Relaxed structures from a DFT study of C on Si's site next to O on C's site in SiC (F-43m)

They can include metastable forms and reference structures, such as a clean host or a free molecule. Learned potentials proposed many of the starting structures, and made any amorphous part.

A periodic cell (C128OSi127, charge +2), relaxed in HSE06:
256
Lattice="-8.6979 8.6979 8.6979 8.6979 -8.6979 8.6979 8.6979 8.6979 -8.6979" pbc="T T T"
Si 8.701 6.543 -6.528
C 7.614 5.451 -5.44
C 5.437 7.611 -5.436
Si 10.865 6.52 -4.356
Si 4.357 4.343 -4.345
Si 6.521 6.533 -4.347
C 3.264 3.263 -3.261
C 5.439 5.434 -3.266
C 9.773 5.395 -3.307
C 3.258 7.615 -3.255
C 7.61 7.611 -3.263
C 5.431 9.785 -3.258
Si 4.334 2.178 -2.16
Si 8.693 2.17 -2.169
Si 6.518 4.343 -2.184
Si 10.861 4.339 -2.191
Si 2.172 4.358 -2.17
Si 4.345 6.527 -2.171
Si 8.694 6.508 -2.195
Si 6.522 8.7 -2.172
Si 4.349 10.879 -2.175
C 3.256 1.087 -1.083
C 7.608 1.086 -1.087
C 1.086 3.267 -1.086
C 5.435 3.263 -1.091
C 9.779 3.257 -1.096
C 14.12 3.263 -1.102
C 3.254 5.45 -1.08
C 7.609 5.425 -1.102
C 11.952 5.429 -1.101
C 5.429 7.615 -1.085
C 9.785 7.598 -1.102
C 3.247 9.791 -1.073
C 1.075 7.656 -1.046
Si 4.347 0.005 0.005
Si 8.7 -0.002 0.005
Si 2.17 2.18 0.004
Si 6.521 2.178 0.005
Si 10.869 2.173 -0.002
Si 15.214 2.176 -0.008
Si 8.695 4.347 -0.002
Si 13.041 4.348 -0.009
Si -0.003 4.352 0.002
Si 4.343 4.358 0.002
Si 2.163 6.541 0.01
Si 6.519 6.523 -0.005
Si 10.87 6.519 -0.009
Si 4.344 8.705 0.006
Si 8.698 8.692 -0.008
Si -0.023 8.768 0.027
Si 2.198 10.929 -0.024
Si 0.056 13.071 -0.024
C 3.262 -1.082 1.089
C 7.612 -1.087 1.088
C 16.308 -1.083 1.086
C 1.085 1.09 1.088
C 5.435 1.09 1.088
C 9.788 1.084 1.086
C 14.13 1.089 1.081
C 3.259 3.267 1.087
C 7.607 3.266 1.086
C 11.957 3.262 1.082
C 1.081 5.445 1.092
C 9.784 5.435 1.082
C 5.422 5.451 1.086
C 7.611 7.607 1.081
C -1.082 7.654 1.128
C 3.219 7.656 1.098
C 5.439 9.786 1.086
C 3.281 11.971 1.077
C 1.097 14.154 1.077
C 0.97 9.993 1.203
C -0.88 11.844 1.203
C 0.294 11.168 1.88
Si 2.198 13.071 2.118
Si 8.701 -2.175 2.175
Si 2.175 0.008 2.176
Si 6.521 -0.001 2.174
Si 10.879 -0.006 2.173
Si 15.218 0.005 2.173
Si -0.002 2.177 2.176
Si 4.347 2.179 2.175
Si 8.696 2.174 2.173
Si 13.045 2.174 2.17
Si 10.868 4.345 2.17
Si 2.171 4.352 2.176
Si 6.516 4.357 2.173
Si -0.005 6.518 2.179
Si 4.332 6.544 2.178
Si 8.696 6.523 2.17
Si 6.528 8.696 2.173
Si 2.146 8.768 2.196
Si 4.368 10.877 2.17
Si -2.105 13.02 2.196
C 0.971 11.844 3.054
C 7.613 -3.259 3.263
C 1.088 -1.083 3.261
C 5.431 -1.091 3.262
C 9.791 -1.09 3.261
C -1.089 1.089 3.263
C 3.263 1.091 3.263
C 7.608 1.086 3.26
C 11.961 1.086 3.259
C 1.09 3.263 3.265
C 5.432 3.269 3.261
C 9.783 3.261 3.259
C -1.09 5.436 3.263
C 7.609 5.438 3.259
C 11.954 5.432 3.262
C 3.249 5.451 3.262
C -3.277 7.596 3.279
C 5.435 7.613 3.262
C 1.045 7.654 3.255
C 3.275 9.79 3.257
C -3.22 11.919 3.255
C 3.247 14.12 3.256
O -1.273 9.6 3.447
Si 6.522 -2.177 4.347
Si 4.346 0 4.347
Si 8.698 -0.002 4.344
Si 13.044 0.002 4.349
Si 6.52 2.176 4.344
Si 10.872 2.173 4.341
Si 13.045 4.344 4.344
Si 8.696 4.35 4.341
Si 6.524 6.521 4.349
Si 10.866 6.523 4.344
Si 2.146 10.851 4.279
Si -0.023 13.02 4.279
Si 4.344 13.041 4.342
Si 8.698 -4.341 4.355
Si 10.877 -2.174 4.352
Si 0 0.005 4.351
Si -2.177 2.175 4.35
Si 2.181 2.176 4.355
Si 0.002 4.345 4.351
Si 4.348 4.354 4.352
Si -2.185 6.499 4.358
Si 2.168 6.533 4.353
Si -0.023 8.648 4.399
Si 4.358 8.697 4.351
Si -2.225 10.85 4.399
C 7.611 -5.429 5.44
C 5.429 -3.264 5.432
C 9.785 -3.247 5.449
C 3.258 -1.093 5.432
C 7.61 -1.085 5.436
C 1.093 1.088 5.44
C 5.437 1.088 5.436
C 9.786 1.088 5.432
C -1.085 3.261 5.436
C 3.275 3.263 5.449
C 7.61 3.263 5.432
C 11.96 3.26 5.431
C -3.267 5.428 5.441
C 1.087 5.44 5.436
C 5.439 5.434 5.443
C 9.782 5.438 5.431
C 3.259 7.615 5.432
C 7.609 7.607 5.44
C 1.045 9.792 5.393
C 5.435 9.785 5.435
C -1.082 11.919 5.393
C 3.219 11.949 5.391
C -1.105 7.596 5.451
C -3.277 9.768 5.451
Si 8.696 -6.519 6.524
Si 6.519 -4.343 6.524
Si 4.345 -2.177 6.52
Si 8.694 -2.154 6.539
Si 2.179 -0.003 6.524
Si 6.521 -0.001 6.514
Si 10.865 0.007 6.527
Si 0.003 2.174 6.524
Si 4.368 2.171 6.539
Si 8.701 2.179 6.504
Si -2.171 4.344 6.524
Si 2.182 4.348 6.528
Si 6.53 4.343 6.527
Si 10.883 4.361 6.502
Si -4.35 6.523 6.524
Si 0.002 6.509 6.538
Si 4.352 6.521 6.526
Si 8.703 6.524 6.523
Si -2.185 8.689 6.548
Si 2.168 8.694 6.514
Si 6.524 8.698 6.526
Si 4.332 10.869 6.503
C 7.609 -7.607 7.609
C 7.609 -3.247 7.622
C 5.439 -1.083 7.613
C -1.085 1.086 7.609
C 3.275 1.087 7.622
C 7.614 1.092 7.596
C -3.258 3.26 7.609
C 1.091 3.262 7.612
C 9.795 3.273 7.591
C -5.436 5.438 7.609
C -1.089 5.432 7.615
C 3.274 5.429 7.618
C 7.615 5.422 7.625
C -3.267 7.606 7.619
C 1.087 7.611 7.607
C 5.439 7.605 7.613
C 3.249 9.785 7.596
C 5.48 3.251 7.652
Si 8.696 -8.69 8.697
Si 6.518 -2.165 8.704
Si 4.357 -0.004 8.704
Si -2.168 2.173 8.697
Si 2.176 2.173 8.7
Si 6.592 2.153 8.725
Si 0.004 4.345 8.702
Si 4.365 4.339 8.708
Si -4.329 4.361 8.686
Si -6.513 6.545 8.686
Si -2.171 6.523 8.703
Si 2.182 6.519 8.7
Si 6.53 6.52 8.704
Si 4.348 8.695 8.693
C 7.607 -5.435 9.781
C 5.435 -3.258 9.784
C 3.264 -1.087 9.784
C 1.087 1.084 9.781
C 5.478 1.094 9.826
C -1.085 3.261 9.786
C 3.27 3.257 9.79
C -3.258 5.438 9.787
C 1.091 5.435 9.785
C 5.48 5.395 9.796
C 3.275 7.598 9.784
Si 6.521 -4.353 10.869
Si 4.334 -2.189 10.869
Si 2.169 -0.002 10.869
Si 6.473 -0.049 10.895
Si 0.001 2.174 10.874
Si 4.343 2.17 10.877
Si 2.176 4.347 10.874
Si -2.168 4.35 10.874
Si -4.349 6.524 10.866
Si 4.368 6.508 10.876
C 5.435 -5.437 11.957
C 1.085 -1.087 11.957
C -1.087 1.086 11.961
C 3.26 1.086 11.961
C -3.259 3.263 11.959
C 1.087 3.266 11.963
C 3.275 5.425 11.96
Si 0 -0.001 13.048
Si -2.17 2.176 13.049
Si 2.169 2.178 13.049
Si 4.323 -0.009 13.056
C 3.253 -1.092 14.139
C 1.085 1.09 14.134
Si 2.168 0.005 15.222
C 1.084 -1.082 16.307

A periodic cell (C128OSi127, charge +1, net moment 1 μB), relaxed in HSE06:
256
Lattice="-8.6979 8.6979 8.6979 8.6979 -8.6979 8.6979 8.6979 8.6979 -8.6979" pbc="T T T"
C 7.608 7.608 -7.609
Si 8.698 6.523 -6.523
Si 6.523 8.69 -6.517
C 7.61 5.433 -5.434
C 5.435 7.597 -5.424
C 7.61 9.779 -5.433
C 5.437 11.957 -5.436
Si 13.04 4.352 -4.348
Si 6.524 6.501 -4.332
Si 4.35 8.69 -4.344
Si 8.701 8.691 -4.348
Si 6.525 10.868 -4.348
C 9.781 5.432 -3.258
C 3.268 7.599 -3.256
C 5.437 9.78 -3.26
C 3.266 11.96 -3.257
C 11.944 3.262 -3.249
C 5.444 5.395 -3.223
C 7.611 7.595 -3.249
Si 13.043 2.176 -2.172
Si 2.181 4.339 -2.173
Si 10.859 4.352 -2.165
Si 4.358 6.505 -2.166
Si 8.701 6.51 -2.165
Si 2.179 8.69 -2.173
Si 6.525 8.694 -2.172
Si 4.353 10.868 -2.17
Si 2.176 13.044 -2.168
Si 8.625 2.18 -2.132
Si 6.529 4.277 -2.132
C 11.95 1.093 -1.082
C 3.3 5.395 -1.079
C 11.957 5.437 -1.088
C 1.099 7.597 -1.088
C 5.441 7.601 -1.082
C 9.786 7.608 -1.088
C 3.263 9.78 -1.087
C 1.087 11.957 -1.086
C 3.259 14.129 -1.086
C 7.423 1.169 -1.006
C 5.517 3.074 -1.006
C 9.745 3.259 -1.046
C 7.608 5.396 -1.046
C 6.216 1.867 -0.308
Si 8.625 0.042 0.006
Si 13.043 0.003 0.002
Si 17.392 -0.001 0.001
Si 2.167 2.167 -0.007
Si 10.874 2.18 0.006
Si 4.391 4.277 0.006
Si 8.746 4.397 0.023
Si 2.191 6.501 0
Si 6.529 6.525 0.006
Si 0.006 8.69 -0.001
Si 4.351 8.694 0.002
Si 2.175 10.868 0.001
Si -0.001 13.046 0.001
Si 4.348 13.043 0.001
Si 2.173 15.22 -0.003
C 5.517 1.169 0.9
C 11.944 -1.075 1.088
C 1.085 1.086 1.086
C 9.745 1.129 1.085
C 14.133 1.084 1.09
C -1.088 3.261 1.087
C 3.259 3.256 1.082
C 11.961 3.264 1.09
C 1.089 5.433 1.086
C 5.478 5.396 1.085
C 9.801 5.452 1.106
C -1.086 7.608 1.085
C 3.274 7.595 1.088
C 7.613 7.612 1.09
C 1.091 9.779 1.087
C 5.433 9.784 1.09
C -1.088 11.959 1.087
C 3.259 11.957 1.089
C 1.087 14.134 1.088
O 7.807 3.459 1.284
Si 6.529 0.042 2.102
Si 4.391 2.18 2.102
Si 13.04 -2.173 2.178
Si 2.181 0.002 2.164
Si 10.859 0.009 2.178
Si -0.002 2.172 2.175
Si 8.746 2.197 2.223
Si 13.051 2.172 2.177
Si -2.174 4.348 2.174
Si 2.174 4.345 2.17
Si 6.546 4.397 2.223
Si 10.897 4.359 2.185
Si 0 6.523 2.174
Si 4.358 6.51 2.178
Si 8.708 6.548 2.185
Si 2.175 8.691 2.178
Si 6.521 8.702 2.177
Si 0 10.869 2.173
Si 4.341 10.872 2.181
Si 2.174 13.047 2.175
C 5.444 -1.049 3.22
C 3.3 1.095 3.22
C 7.608 1.129 3.221
C 5.478 3.259 3.221
C 3.263 -3.257 3.259
C 7.61 -3.259 3.258
C 11.961 -3.264 3.266
C 1.092 -1.086 3.259
C 9.781 -1.084 3.258
C 11.957 1.087 3.263
C 1.089 3.261 3.258
C 9.801 3.28 3.278
C -1.087 5.436 3.262
C 3.265 5.432 3.258
C 7.629 5.453 3.278
C 1.085 7.612 3.266
C 5.435 7.608 3.263
C -1.088 9.784 3.26
C 3.248 9.785 3.274
C 7.608 9.786 3.262
C 1.084 11.959 3.264
C 5.43 11.959 3.265
Si 8.698 -4.349 4.348
Si 2.176 -2.173 4.346
Si 6.524 -2.157 4.326
Si 4.358 0.009 4.33
Si 8.701 0.009 4.336
Si 2.192 2.175 4.326
Si 0 4.349 4.348
Si 4.358 4.352 4.336
Si -2.178 6.522 4.347
Si -2.182 10.865 4.341
Si -0.004 13.043 4.349
Si 10.874 -2.177 4.35
Si 6.529 2.18 4.351
Si 10.886 2.172 4.363
Si -4.343 4.346 4.351
Si 8.708 4.359 4.373
Si 2.172 6.525 4.35
Si 6.521 6.537 4.363
Si -0.01 8.699 4.355
Si 4.341 8.699 4.354
Si 2.152 10.873 4.366
Si 6.519 10.874 4.35
Si -4.347 13.037 4.355
C 7.608 -5.435 5.434
C 9.79 -3.264 5.438
C 5.435 -3.25 5.423
C 3.268 -1.081 5.425
C 7.611 -1.075 5.421
C 1.099 1.087 5.423
C 5.441 1.093 5.427
C 9.786 1.087 5.434
C -1.086 3.259 5.434
C 3.274 3.262 5.421
C 7.613 3.264 5.438
C -3.261 5.431 5.434
C 1.085 5.441 5.438
C 5.435 5.437 5.434
C 9.79 5.441 5.445
C -1.096 7.614 5.44
C 3.25 7.617 5.442
C 7.61 7.616 5.441
C -3.275 9.772 5.416
C 5.431 9.786 5.438
C -5.433 11.951 5.44
C -1.093 11.954 5.433
C 1.046 9.793 5.474
Si 8.694 -6.522 6.522
Si 6.523 -4.343 6.516
Si 4.35 -2.17 6.516
Si 8.701 -2.173 6.517
Si 2.179 0.001 6.516
Si 6.525 0.003 6.52
Si 0.006 2.174 6.516
Si 4.351 2.176 6.52
Si 8.7 2.172 6.528
Si -2.174 4.345 6.522
Si 2.175 4.352 6.517
Si 6.521 4.351 6.528
Si -4.357 6.51 6.516
Si -0.01 6.53 6.525
Si 4.341 6.528 6.525
Si 8.695 6.525 6.53
Si -2.213 8.689 6.515
Si 2.156 8.707 6.532
Si 6.519 8.702 6.527
Si -4.358 10.834 6.515
C 7.608 -7.61 7.612
C 5.435 -5.433 7.607
C 9.783 -5.437 7.609
C 7.61 -3.258 7.604
C 5.437 -1.086 7.606
C -1.085 1.086 7.607
C 3.263 1.088 7.606
C 7.613 1.084 7.61
C -3.261 3.259 7.612
C 1.091 3.261 7.604
C 5.433 3.265 7.61
C -1.088 5.434 7.609
C 3.248 5.448 7.61
C 7.608 5.436 7.612
C -3.275 7.591 7.598
C 1.046 7.649 7.619
C 5.431 7.612 7.611
C 9.78 7.608 7.612
C -5.456 9.772 7.598
Si 6.523 -6.523 8.698
Si 4.353 -4.347 8.695
Si 8.696 -4.349 8.695
Si 2.188 -2.16 8.696
Si 6.525 -2.173 8.694
Si 0.002 0.004 8.695
Si 4.353 0.004 8.694
Si -2.174 2.174 8.698
Si 2.175 2.176 8.694
Si 6.524 2.175 8.697
Si 0 4.347 8.695
Si 4.341 4.355 8.697
Si -2.182 6.516 8.691
Si 2.152 6.541 8.698
Si 6.519 6.524 8.699
Si -4.358 8.689 8.66
C 5.437 -3.262 9.782
C 3.266 -1.082 9.785
C 1.087 1.088 9.782
C 5.437 1.088 9.783
C -1.088 3.261 9.785
C 3.259 3.263 9.783
C -3.263 5.434 9.784
C 1.084 5.438 9.784
C 5.43 5.44 9.785
C -5.433 7.614 9.776
C -1.093 7.608 9.779
Si 4.355 -2.173 10.869
Si 2.176 0.006 10.869
Si 6.524 -0.001 10.869
Si -0.001 2.176 10.872
Si 4.348 2.176 10.869
Si -2.178 4.347 10.873
Si 2.174 4.349 10.872
Si 6.52 4.349 10.871
Si -4.347 6.53 10.862
Si -0.004 6.523 10.868
C 3.27 -3.257 11.964
C 1.092 -1.079 11.964
C 5.437 -1.09 11.954
C 3.259 1.088 11.954
C 1.087 3.262 11.959
C 5.435 3.261 11.957
Si 2.176 -2.173 13.049
Si -0.003 0.006 13.049
Si 4.341 -0.008 13.034
Si 2.173 2.171 13.045
C 3.258 -1.09 14.131
C 1.082 1.088 14.132
Si 2.161 -0.008 15.214

A periodic cell (C128OSi127, charge +2), relaxed in DD-r2SCAN (15.3% exact exchange):
256
Lattice="-8.6886 8.6886 8.6886 8.6886 -8.6886 8.6886 8.6886 8.6886 -8.6886" pbc="T T T"
C 7.603 7.606 -7.603
Si 8.692 6.536 -6.52
C 7.606 5.444 -5.434
C 5.431 7.602 -5.429
Si 10.853 6.512 -4.351
Si 4.352 4.339 -4.338
Si 6.514 6.526 -4.342
C 3.261 3.259 -3.257
C 5.433 5.428 -3.261
C 9.763 5.389 -3.302
C 3.254 7.606 -3.251
C 7.601 7.603 -3.259
C 5.426 9.774 -3.253
Si 4.329 2.175 -2.157
Si 8.683 2.167 -2.166
Si 6.51 4.339 -2.18
Si 10.849 4.333 -2.188
Si 2.169 4.353 -2.166
Si 4.34 6.52 -2.168
Si 8.684 6.501 -2.191
Si 6.515 8.69 -2.169
Si 4.345 10.867 -2.172
C 3.253 1.086 -1.081
C 7.6 1.084 -1.085
C 1.085 3.263 -1.084
C 5.429 3.259 -1.089
C 9.768 3.252 -1.094
C 14.105 3.258 -1.099
C 3.25 5.443 -1.078
C 7.601 5.419 -1.099
C 11.939 5.423 -1.099
C 5.423 7.606 -1.082
C 9.774 7.59 -1.099
C 3.243 9.78 -1.071
C 1.074 7.647 -1.044
Si 4.343 0.005 0.006
Si 8.691 -0.002 0.006
Si 2.168 2.177 0.004
Si 6.514 2.175 0.006
Si 10.858 2.17 -0.002
Si 15.198 2.173 -0.007
Si -0.003 4.346 0.003
Si 8.686 4.342 -0.002
Si 13.027 4.342 -0.008
Si 4.338 4.353 0.003
Si 2.161 6.533 0.012
Si 6.512 6.516 -0.004
Si 10.858 6.511 -0.008
Si 4.34 8.696 0.007
Si 8.689 8.682 -0.007
Si -0.024 8.757 0.027
Si 2.196 10.917 -0.024
Si 0.056 13.057 -0.024
C 3.259 -1.081 1.088
C 7.604 -1.086 1.088
C 1.084 1.089 1.088
C 5.429 1.089 1.088
C 9.777 1.083 1.086
C 14.115 1.087 1.081
C 3.256 3.263 1.087
C 7.598 3.262 1.086
C 11.944 3.258 1.082
C 1.08 5.439 1.093
C 5.417 5.444 1.086
C 9.774 5.429 1.082
C -1.081 7.645 1.128
C 3.216 7.647 1.098
C 7.602 7.599 1.081
C 5.433 9.775 1.086
C 3.277 11.957 1.076
C 1.096 14.138 1.076
C 0.971 9.978 1.201
C -0.883 11.833 1.201
C 0.292 11.153 1.88
Si 2.196 13.057 2.116
Si 8.692 -2.173 2.174
Si 2.172 0.007 2.174
Si 6.515 -0.001 2.172
Si 10.867 -0.006 2.172
Si 15.202 0.005 2.172
Si -0.002 2.174 2.174
Si 4.342 2.176 2.174
Si 8.687 2.171 2.171
Si 13.031 2.171 2.169
Si 2.169 4.346 2.175
Si 10.856 4.34 2.168
Si 6.509 4.352 2.172
Si -0.006 6.511 2.178
Si 4.328 6.536 2.177
Si 8.687 6.515 2.169
Si 6.521 8.686 2.172
Si 2.145 8.757 2.196
Si 4.363 10.865 2.169
Si -2.105 13.006 2.196
C 0.971 11.833 3.055
C 7.605 -3.257 3.26
C 1.087 -1.082 3.258
C 5.426 -1.09 3.259
C 9.78 -1.09 3.258
C -1.088 1.087 3.26
C 3.259 1.089 3.26
C 7.6 1.085 3.257
C 11.948 1.085 3.256
C 1.089 3.259 3.262
C 5.426 3.264 3.258
C 9.773 3.257 3.256
C 14.118 3.257 3.256
C -1.089 5.43 3.261
C 3.246 5.444 3.26
C 7.601 5.432 3.256
C 11.942 5.426 3.259
C -3.273 7.589 3.275
C 1.044 7.645 3.253
C 5.43 7.604 3.259
C 9.773 7.602 3.256
C 3.271 9.778 3.255
C -3.217 11.905 3.253
C 3.243 14.105 3.253
O -1.272 9.59 3.444
Si 6.515 -2.175 4.343
Si 10.865 -2.172 4.349
Si 0 0.005 4.347
Si 4.341 -0.001 4.343
Si 8.689 -0.002 4.34
Si 13.03 0.002 4.346
Si -2.174 2.172 4.346
Si 6.514 2.173 4.34
Si 10.861 2.171 4.337
Si 0.002 4.339 4.347
Si 4.343 4.349 4.349
Si 8.687 4.345 4.337
Si 13.032 4.339 4.34
Si 6.517 6.514 4.346
Si 10.855 6.516 4.34
Si 4.353 8.686 4.347
Si 2.145 10.837 4.277
Si -0.024 13.006 4.277
Si 4.34 13.026 4.338
Si 8.689 -4.337 4.351
Si 2.179 2.173 4.351
Si -2.182 6.492 4.354
Si 2.166 6.525 4.35
Si -0.022 8.64 4.394
Si -2.222 10.839 4.394
C 7.602 -5.424 5.435
C 5.423 -3.261 5.427
C 9.774 -3.244 5.444
C 3.254 -1.093 5.427
C 7.601 -1.085 5.431
C 1.092 1.087 5.435
C 5.431 1.086 5.431
C 9.775 1.087 5.427
C -1.084 3.257 5.431
C 3.272 3.258 5.444
C 7.603 3.259 5.427
C 11.948 3.257 5.426
C -3.263 5.423 5.435
C 1.086 5.433 5.432
C 5.434 5.427 5.438
C 9.772 5.432 5.426
C -1.103 7.589 5.445
C 3.255 7.606 5.428
C 7.601 7.598 5.435
C -3.273 9.758 5.445
C 1.044 9.78 5.389
C 5.43 9.774 5.43
C -1.081 11.905 5.389
C 3.216 11.936 5.387
Si 8.687 -6.512 6.518
Si 6.512 -4.34 6.517
Si 4.34 -2.176 6.513
Si 8.684 -2.153 6.533
Si 2.176 -0.004 6.517
Si 6.514 -0.002 6.507
Si 10.853 0.007 6.521
Si 0.004 2.171 6.518
Si 4.363 2.168 6.533
Si 8.692 2.176 6.498
Si -2.168 4.339 6.517
Si 2.18 4.342 6.523
Si 6.523 4.337 6.521
Si 10.872 4.356 6.496
Si -4.345 6.516 6.517
Si 0.002 6.502 6.531
Si 4.347 6.513 6.521
Si 8.694 6.517 6.516
Si -2.182 8.68 6.541
Si 2.166 8.683 6.509
Si 6.517 8.688 6.52
Si 4.328 10.857 6.497
C 7.601 -7.6 7.601
C 7.601 -3.244 7.615
C 5.433 -1.083 7.605
C -1.084 1.085 7.601
C 3.271 1.085 7.615
C 7.606 1.09 7.589
C 5.474 3.247 7.644
C -3.254 3.257 7.602
C 1.091 3.258 7.605
C 9.785 3.269 7.584
C -5.429 5.432 7.601
C -1.087 5.426 7.608
C 3.271 5.423 7.611
C 7.607 5.416 7.617
C -3.263 7.598 7.611
C 1.086 7.602 7.6
C 5.434 7.596 7.606
C 3.246 9.773 7.589
Si 8.687 -8.681 8.688
Si 6.51 -2.164 8.695
Si 4.352 -0.005 8.695
Si 6.584 2.148 8.716
Si -2.165 2.171 8.688
Si 2.174 2.17 8.692
Si 0.004 4.34 8.693
Si 4.36 4.333 8.7
Si -4.324 4.356 8.678
Si -6.505 6.538 8.678
Si -2.168 6.516 8.694
Si 2.18 6.511 8.691
Si 6.523 6.512 8.696
Si 4.343 8.685 8.685
C 7.598 -5.429 9.772
C 5.429 -3.255 9.775
C 3.261 -1.087 9.775
C 1.086 1.083 9.772
C 5.472 1.092 9.817
C -1.084 3.257 9.777
C 3.266 3.252 9.781
C -3.254 5.432 9.777
C 1.09 5.429 9.776
C 5.474 5.389 9.786
C 3.272 7.589 9.775
Si 6.514 -4.349 10.859
Si 4.329 -2.186 10.858
Si 2.167 -0.002 10.859
Si 6.467 -0.049 10.883
Si 0.001 2.171 10.863
Si 4.338 2.167 10.866
Si -2.165 4.345 10.863
Si 2.174 4.342 10.864
Si -4.344 6.517 10.855
Si 4.363 6.501 10.865
C -1.085 1.085 11.949
C 3.257 1.084 11.949
C -3.255 3.259 11.947
C 3.271 5.419 11.949
C 1.086 3.262 11.951
Si 0 -0.001 13.035
Si 4.319 -0.009 13.042
Si -2.168 2.173 13.036
Si 2.167 2.175 13.036
C 3.25 -1.09 14.124
C 1.084 1.089 14.12
Si 2.166 0.005 15.206
C 1.084 -1.081 16.29
